Relaxed crystal structures

ZrTiNi2Si2 (Pmn21), relaxed in r2SCAN:
{"group": "Pmn2_1", "cell": {"a": 3.729, "b": 6.307, "c": 7.112}, "sites": [["Zr", "2a", 0, 0.7646, 0.684], ["Ti", "2a", 0, 0.2715, 0.816], ["Ni", "2a", 0, 0.8944, 0.061], ["Ni", "2a", 0, 0.3847, 0.4409], ["Si", "2a", 0, 0.531, 0.1147], ["Si", "2a", 0, 0.0112, 0.3793]]}

ScNbNi2Si2 (Pmn21), relaxed in r2SCAN:
{"group": "Pmn2_1", "cell": {"a": 3.71, "b": 6.313, "c": 7.143}, "sites": [["Sc", "2a", 0, 0.7672, 0.684], ["Nb", "2a", 0, 0.2733, 0.8155], ["Ni", "2a", 0, 0.8951, 0.0587], ["Ni", "2a", 0, 0.3844, 0.4357], ["Si", "2a", 0, 0.5283, 0.113], ["Si", "2a", 0, 0.0135, 0.3808]]}
